Relaxed structures: Im-3m Li(110) on C2/m Ni3Sn4(20-1)

13 cells of Li(110) on 4 of Ni3Sn4(20-1), with [1-15] along [132]; the film is strained by +1.8% and −1.5% in the plane and −0.7% along its normal. The learned potential PET-MAD placed the film on the substrate, for up to three pairs of terminations. DFT then relaxed up to 6 Å on each side of the interface, with the rest of the substrate held and the rest of the film rigid, and the same atoms of each slab alone.

The interface (Li65Ni36Sn48), relaxed in r2SCAN+rVV10:
149
Lattice="6.0609 6.8793 0 -10.1015 6.8793 0 0 0 36" pbc="T T F"
Sn -2.025 2.363 6.569
Sn 2.016 2.363 6.569
Sn -4.045 9.242 6.569
Sn -0.005 9.242 6.569
Sn -4.042 4.742 6.785
Sn -0.002 4.742 6.785
Sn 4.039 4.742 6.785
Sn -2.022 11.621 6.785
Sn -6.064 6.811 8.142
Sn -2.023 6.811 8.142
Sn 2.017 6.811 8.142
Sn -4.043 13.69 8.142
Ni -6.06 4.158 8.55
Ni -2.019 4.158 8.55
Ni 2.021 4.158 8.55
Ni -4.04 11.037 8.55
Ni -2.02 1.39 8.906
Ni -8.081 8.269 8.906
Ni -4.04 8.269 8.906
Ni 0 8.269 8.906
Ni -8.08 5.6 9.401
Ni -4.04 5.6 9.401
Ni 0.001 5.6 9.401
Ni 4.041 5.6 9.401
Sn -4.04 2.888 9.535
Sn 0.001 2.888 9.535
Sn -6.06 9.768 9.535
Sn -2.019 9.768 9.535
Sn -6.06 5.071 10.995
Sn -2.02 5.071 10.995
Sn 2.021 5.071 10.995
Sn -4.04 11.951 10.995
Sn -8.082 7.398 11.265
Sn -4.041 7.398 11.265
Sn -0.001 7.398 11.265
Sn 4.04 7.398 11.265
Sn 0 2.696 12.57
Sn -6.061 9.575 12.57
Sn -2.02 9.575 12.57
Sn 2.02 9.576 12.57
Ni -6.061 6.855 12.903
Ni -2.02 6.855 12.903
Ni 2.02 6.855 12.903
Ni -4.041 13.734 12.903
Ni -6.061 4.15 13.32
Ni -2.02 4.15 13.32
Ni 2.02 4.15 13.32
Ni -4.041 11.029 13.32
Ni -2.019 1.442 13.691
Ni -8.074 8.302 13.705
Ni -4.053 8.32 13.71
Ni -0.002 8.311 13.683
Sn -8.078 5.603 14.139
Sn -4.041 5.603 14.097
Sn -0.002 5.603 14.135
Sn 4.04 5.601 14.132
Sn -0.006 0.89 15.375
Sn -6.058 7.756 15.434
Sn -2.036 7.759 15.376
Sn 2.027 7.773 15.357
Sn -2.024 3.213 15.649
Sn 2.016 3.208 15.612
Sn -4.054 10.121 15.649
Sn -0.007 10.057 15.614
Sn -4.015 5.405 17.046
Sn -0.055 5.474 17.143
Ni -0.017 2.675 17.201
Sn 4.015 5.474 17.174
Ni -2.016 9.532 17.198
Ni 2.029 9.511 17.228
Ni -6.081 9.578 17.243
Sn -1.992 12.301 17.167
Ni 2.018 6.996 17.737
Ni 0.021 0.104 17.771
Ni -2.07 6.981 17.801
Ni -5.99 4.154 17.946
Ni 1.95 4.246 17.917
Ni -6.034 6.875 17.86
Ni -2.04 4.182 18.074
Ni -4.065 11.156 18.064
Sn -8.097 8.53 18.524
Sn -4.07 8.582 18.529
Sn 0.008 8.459 18.642
Sn -1.987 1.641 18.671
Li -1.894 10.475 19.379
Li 0.146 3.373 19.638
Li -3.703 5.941 19.626
Li -6.488 10.518 19.617
Li -4.01 3.154 19.702
Li -0.881 5.86 19.781
Li 4.799 6.147 19.809
Li -8.572 6.239 19.845
Li 1.912 6.039 19.962
Li -6.072 5.005 20.242
Li -5.967 7.811 20.265
Li -2.196 8.119 20.398
Li -4.081 10.675 20.601
Li -0.439 1.317 21.78
Li -1.964 3.921 21.768
Li 2.839 7.823 22.139
Li -7.78 9.007 22.111
Li -0.109 7.513 22.201
Li 0.845 4.692 22.43
Li -4.849 3.599 22.521
Li 3.906 4.963 22.458
Li -3.232 6.443 22.47
Li -4.613 9.02 22.543
Li -1.709 10.105 22.467
Li -3.223 12.558 22.551
Li -6.373 6.271 22.651
Li -2.69 2.469 24.813
Li 0.263 2.998 24.813
Li -4.089 5.115 24.813
Li -1.136 5.644 24.813
Li 1.817 6.173 24.813
Li 4.77 6.703 24.813
Li -8.44 7.232 24.813
Li -5.487 7.761 24.813
Li -2.535 8.29 24.813
Li 0.418 8.819 24.813
Li -6.886 10.407 24.813
Li -3.933 10.936 24.813
Li -0.98 11.465 24.813
Li -0.513 1.417 27.215
Li -4.865 3.533 27.215
Li -1.912 4.063 27.215
Li 1.041 4.592 27.215
Li 3.994 5.121 27.215
Li -6.263 6.179 27.215
Li -3.311 6.708 27.215
Li -0.358 7.238 27.215
Li 2.595 7.767 27.215
Li -7.662 8.825 27.215
Li -4.709 9.354 27.215
Li -1.756 9.883 27.215
Li -3.155 12.529 27.215
Li -2.704 2.488 29.562
Li 0.249 3.017 29.562
Li -4.102 5.134 29.562
Li -1.15 5.663 29.562
Li 1.803 6.192 29.562
Li 4.756 6.722 29.562
Li -8.454 7.251 29.562
Li -5.501 7.78 29.562
Li -2.548 8.309 29.562
Li 0.404 8.838 29.562
Li -6.9 10.426 29.562
Li -3.947 10.955 29.562
Li -0.994 11.484 29.562

The strained slab of Im-3m Li(110) alone (Li65), relaxed in r2SCAN+rVV10:
65
Lattice="6.0609 6.8793 0 -10.1015 6.8793 0 0 0 23.04" pbc="T T F"
Li -2.674 2.462 6.774
Li 0.279 2.991 6.774
Li -4.073 5.108 6.774
Li -1.12 5.637 6.774
Li 1.833 6.166 6.774
Li 4.786 6.696 6.774
Li -8.424 7.225 6.774
Li -5.471 7.754 6.774
Li -2.518 8.283 6.774
Li 0.434 8.812 6.774
Li -6.87 10.4 6.774
Li -3.917 10.929 6.774
Li -0.964 11.458 6.774
Li -0.484 1.391 9.12
Li -4.835 3.507 9.12
Li -1.883 4.037 9.12
Li 1.07 4.566 9.12
Li 4.023 5.095 9.12
Li -6.234 6.153 9.12
Li -3.281 6.683 9.12
Li -0.328 7.212 9.12
Li 2.624 7.741 9.12
Li -7.633 8.799 9.12
Li -4.68 9.328 9.12
Li -1.727 9.858 9.12
Li -3.126 12.503 9.12
Li -2.659 2.442 11.517
Li 0.294 2.971 11.517
Li -4.058 5.088 11.517
Li -1.105 5.617 11.517
Li 1.848 6.146 11.517
Li 4.801 6.675 11.517
Li -8.409 7.204 11.517
Li -5.456 7.734 11.517
Li -2.503 8.263 11.517
Li 0.449 8.792 11.517
Li -6.855 10.379 11.517
Li -3.902 10.909 11.517
Li -0.949 11.438 11.517
Li -0.482 1.389 13.919
Li -4.834 3.506 13.919
Li -1.881 4.035 13.919
Li 1.072 4.564 13.919
Li 4.025 5.094 13.919
Li -6.232 6.152 13.919
Li -3.28 6.681 13.919
Li -0.327 7.21 13.919
Li 2.626 7.739 13.919
Li -7.631 8.798 13.919
Li -4.678 9.327 13.919
Li -1.725 9.856 13.919
Li -3.124 12.502 13.919
Li -2.673 2.461 16.266
Li 0.28 2.99 16.266
Li -4.072 5.107 16.266
Li -1.119 5.636 16.266
Li 1.834 6.165 16.266
Li 4.787 6.694 16.266
Li -8.423 7.223 16.266
Li -5.47 7.753 16.266
Li -2.517 8.282 16.266
Li 0.435 8.811 16.266
Li -6.869 10.398 16.266
Li -3.916 10.928 16.266
Li -0.963 11.457 16.266

The interface (Li65Ni36Sn48), relaxed in r2SCAN+rVV10:
149
Lattice="6.0609 6.8793 0 -10.1015 6.8793 0 0 0 36" pbc="T T F"
Sn -4.039 4.444 6.515
Sn 0.001 4.444 6.515
Sn -6.059 11.323 6.515
Sn -2.019 11.323 6.515
Sn -6.061 6.759 7.732
Sn -2.02 6.759 7.732
Sn 2.02 6.759 7.732
Sn -4.041 13.638 7.732
Ni -6.06 4.13 8.163
Ni -2.019 4.13 8.163
Ni 2.021 4.13 8.163
Ni -4.04 11.009 8.163
Ni -2.019 1.385 8.443
Ni -8.08 8.264 8.443
Ni -4.04 8.264 8.443
Ni 0.001 8.265 8.443
Ni -8.081 5.607 8.983
Ni -4.04 5.607 8.983
Ni 0.001 5.607 8.983
Ni 4.041 5.607 8.983
Sn -4.04 2.829 9.119
Sn 0.001 2.829 9.119
Sn -6.06 9.708 9.119
Sn -2.019 9.708 9.119
Sn -6.06 5.059 10.567
Sn -2.02 5.059 10.567
Sn 2.021 5.059 10.567
Sn -4.04 11.938 10.567
Sn -8.082 7.389 10.816
Sn -4.041 7.389 10.816
Sn 0 7.389 10.816
Sn 4.04 7.389 10.816
Sn 0 2.696 12.134
Sn -6.061 9.575 12.134
Sn -2.02 9.575 12.134
Sn 2.02 9.576 12.134
Ni -6.061 6.855 12.467
Ni -2.02 6.855 12.467
Ni 2.02 6.855 12.467
Ni -4.041 13.734 12.467
Ni -6.061 4.15 12.883
Ni -2.02 4.15 12.883
Ni 2.02 4.15 12.883
Ni -4.041 11.029 12.883
Ni -2.02 1.445 13.3
Ni -8.081 8.324 13.3
Ni -4.041 8.324 13.3
Ni 0 8.324 13.3
Sn -8.081 5.603 13.632
Sn -4.041 5.603 13.632
Sn 0 5.603 13.632
Sn 4.041 5.603 13.632
Sn -0.012 0.922 14.93
Sn -6.055 7.787 14.911
Sn -2.027 7.745 14.973
Sn 2.026 7.753 14.957
Sn 2.017 3.235 15.218
Sn -4.021 10.108 15.248
Sn -0.025 10.074 15.189
Sn -2.017 3.254 15.262
Sn -3.97 5.324 16.634
Sn 4.046 5.366 16.581
Sn -2.144 12.292 16.603
Sn 0.012 5.388 16.721
Ni -6.029 9.535 16.812
Ni 1.979 9.512 16.84
Ni 0.026 2.679 16.868
Ni -2.052 9.531 16.897
Ni -6.021 6.801 17.181
Ni -1.992 6.875 17.344
Ni 2.051 6.862 17.337
Ni 5.99 6.906 17.268
Ni -6.133 4.263 17.428
Ni 2.082 4.117 17.658
Ni -1.99 4.145 17.877
Ni -4.062 11.027 17.881
Sn -2.041 1.538 17.981
Sn -8.016 8.286 17.984
Sn -4.09 8.33 18.006
Sn 0.005 8.351 18.117
Li -4.831 3.706 19.246
Li 4.407 6.038 19.175
Li -3.567 5.983 19.27
Li -9.15 6.259 19.446
Sn -1.683 10.723 19.364
Sn 0.312 3.486 19.518
Li -0.794 5.972 19.514
Sn -6.234 10.364 19.489
Li 1.927 5.666 19.641
Li -6.424 6.215 19.574
Li -2.146 8.14 19.863
Li 2.142 8.201 19.948
Sn -2.541 3.779 20.505
Li -1.013 1.338 20.592
Li -4.921 8.198 20.64
Li -3.909 11.026 20.683
Li -8.023 8.505 20.817
Li -0.21 9.141 21.603
Li 1.949 4.038 22.002
Li -4.674 5.047 22.096
Li -1.634 11.626 22.132
Li -2.026 5.835 22.334
Li 3.795 6.396 22.304
Li -0.572 3.205 22.394
Li 0.72 6.566 22.384
Li -5.586 10.421 22.445
Li -9.462 6.977 22.601
Li -3.044 8.513 22.586
Li 2.705 9.161 22.581
Li -6.301 7.484 22.772
Li -1.316 1.336 24.84
Li 1.637 1.865 24.84
Li -2.715 3.982 24.84
Li 0.238 4.511 24.84
Li 3.191 5.04 24.84
Li -7.066 6.099 24.84
Li -4.113 6.628 24.84
Li -1.161 7.157 24.84
Li 1.792 7.686 24.84
Li -5.512 9.274 24.84
Li -2.559 9.803 24.84
Li 0.393 10.332 24.84
Li -3.958 12.449 24.84
Li -3.491 2.4 27.242
Li -0.538 2.929 27.242
Li 2.415 3.459 27.242
Li -4.889 5.046 27.242
Li -1.937 5.575 27.242
Li 1.016 6.105 27.242
Li 3.969 6.634 27.242
Li -9.241 7.163 27.242
Li -6.288 7.692 27.242
Li -3.335 8.221 27.242
Li -0.383 8.75 27.242
Li -4.734 10.867 27.242
Li -1.781 11.396 27.242
Li -1.33 1.355 29.588
Li 1.623 1.884 29.588
Li -2.729 4.001 29.588
Li 0.224 4.53 29.588
Li 3.177 5.059 29.588
Li -7.08 6.118 29.588
Li -4.127 6.647 29.588
Li -1.175 7.176 29.588
Li 1.778 7.705 29.588
Li -5.526 9.293 29.588
Li -2.573 9.822 29.588
Li 0.379 10.351 29.588
Li -3.972 12.468 29.588

The interface (Li65Ni36Sn48), relaxed in r2SCAN+rVV10:
149
Lattice="6.0609 6.8793 0 -10.1015 6.8793 0 0 0 38.4" pbc="T T F"
Sn -2.022 3.965 7.562
Sn 2.018 3.965 7.562
Sn -4.043 10.845 7.562
Sn -0.002 10.845 7.562
Ni -2.022 1.421 8.104
Ni -8.083 8.301 8.104
Ni -4.042 8.301 8.104
Ni -0.002 8.301 8.104
Ni -4.043 5.493 8.217
Ni -0.002 5.493 8.217
Ni 4.038 5.493 8.217
Ni -2.023 12.372 8.217
Sn -0.001 0.121 8.686
Ni -4.043 2.889 8.743
Ni -0.002 2.889 8.743
Sn -6.062 7 8.686
Sn -2.022 7 8.686
Sn 2.019 7 8.686
Ni -6.064 9.768 8.743
Ni -2.023 9.768 8.743
Sn -2.022 2.338 10.387
Sn 2.019 2.338 10.387
Sn -4.042 9.218 10.387
Sn -0.001 9.218 10.387
Sn -4.041 4.696 10.593
Sn -0.001 4.696 10.593
Sn 4.04 4.696 10.593
Sn -2.021 11.575 10.593
Sn -6.061 6.846 11.831
Sn -2.021 6.846 11.831
Sn 2.02 6.846 11.831
Sn -4.041 13.726 11.831
Ni -2.02 4.125 12.25
Ni 2.02 4.125 12.25
Ni -4.041 11.004 12.25
Ni 0 11.004 12.25
Ni -2.02 1.42 12.666
Ni -8.081 8.3 12.666
Ni -4.041 8.3 12.666
Ni 0 8.3 12.666
Ni -8.081 5.595 13.083
Ni -4.041 5.595 13.083
Ni 0 5.595 13.083
Ni 4.041 5.595 13.083
Sn -4.041 2.874 13.416
Sn 0 2.874 13.416
Sn -6.061 9.753 13.416
Sn -2.02 9.753 13.416
Sn -6.075 5.078 14.704
Sn -2.012 5.113 14.687
Sn 2.025 5.099 14.726
Sn -4.051 11.961 14.732
Sn -8.101 7.372 15.008
Sn -4.054 7.383 14.995
Sn 0.016 7.391 15.027
Sn 4.048 7.382 15.027
Sn 2.017 9.591 16.348
Sn 0.026 2.731 16.358
Sn -6.077 9.591 16.368
Sn -2.04 9.59 16.372
Ni -6.097 6.824 16.61
Ni -1.993 6.871 16.64
Ni 2.027 6.866 16.666
Ni -4.056 13.738 16.659
Ni -6.082 4.169 17.05
Ni -1.988 4.184 16.986
Ni 2.033 4.207 17.084
Ni -4.069 11.051 17.091
Ni -8.085 8.332 17.439
Ni -4.061 8.314 17.405
Ni -2.018 1.518 17.461
Ni -0.013 8.391 17.482
Sn -4.014 5.599 17.775
Sn -8.122 5.587 17.974
Sn 0.011 5.642 17.997
Sn 4.046 5.641 18.043
Sn -0.008 0.955 19.129
Sn -6.087 7.585 19.105
Sn 2.041 7.879 19.125
Sn -2.082 7.705 19.176
Sn -2.021 3.33 19.349
Sn 2.08 3.14 19.365
Sn -4.154 9.93 19.372
Sn -0.007 10.146 19.426
Li 1.704 5.524 20.637
Li -4.138 5.681 20.624
Li -3.755 12.289 20.611
Li -1.402 5.55 20.958
Li -6.879 5.316 21.063
Li 4.091 7.322 21.089
Li 0.141 7.828 21.122
Li -8.157 7.809 21.18
Li -6.146 10.861 21.218
Li -0.021 3.04 21.331
Li -3.799 2.919 21.38
Li -2.3 9.434 21.416
Li -5.185 8.243 21.54
Li -3.402 13.153 23.532
Li 2.255 2.713 23.617
Li -5.169 4.18 23.61
Li -2.157 4.447 23.628
Li 0.706 5.317 23.612
Li -3.459 7.084 23.613
Li 3.775 5.664 23.746
Li -0.789 1.886 23.828
Li -6.53 6.851 23.762
Li -0.72 7.939 23.848
Li 2.286 8.205 23.78
Li -4.73 9.954 23.787
Li -1.941 10.707 23.873
Li -2.912 3.072 26.15
Li 0.041 3.601 26.15
Li 2.994 4.13 26.15
Li -7.263 5.189 26.15
Li -4.311 5.718 26.15
Li -1.358 6.247 26.15
Li 1.595 6.776 26.15
Li 4.548 7.305 26.15
Li -8.662 7.835 26.15
Li -5.709 8.364 26.15
Li -2.756 8.893 26.15
Li 0.196 9.422 26.15
Li -4.155 11.539 26.15
Li -0.735 2.019 28.552
Li 2.218 2.549 28.552
Li -5.087 4.136 28.552
Li -2.134 4.665 28.552
Li 0.819 5.195 28.552
Li 3.772 5.724 28.552
Li -6.485 6.782 28.552
Li -3.532 7.311 28.552
Li -0.58 7.84 28.552
Li 2.373 8.37 28.552
Li -4.931 9.957 28.552
Li -1.978 10.486 28.552
Li -3.377 13.132 28.552
Li -2.926 3.091 30.898
Li 0.027 3.62 30.898
Li 2.98 4.149 30.898
Li -7.277 5.208 30.898
Li -4.325 5.737 30.898
Li -1.372 6.266 30.898
Li 1.581 6.795 30.898
Li 4.534 7.324 30.898
Li -8.676 7.854 30.898
Li -5.723 8.383 30.898
Li -2.77 8.912 30.898
Li 0.182 9.441 30.898
Li -4.169 11.558 30.898
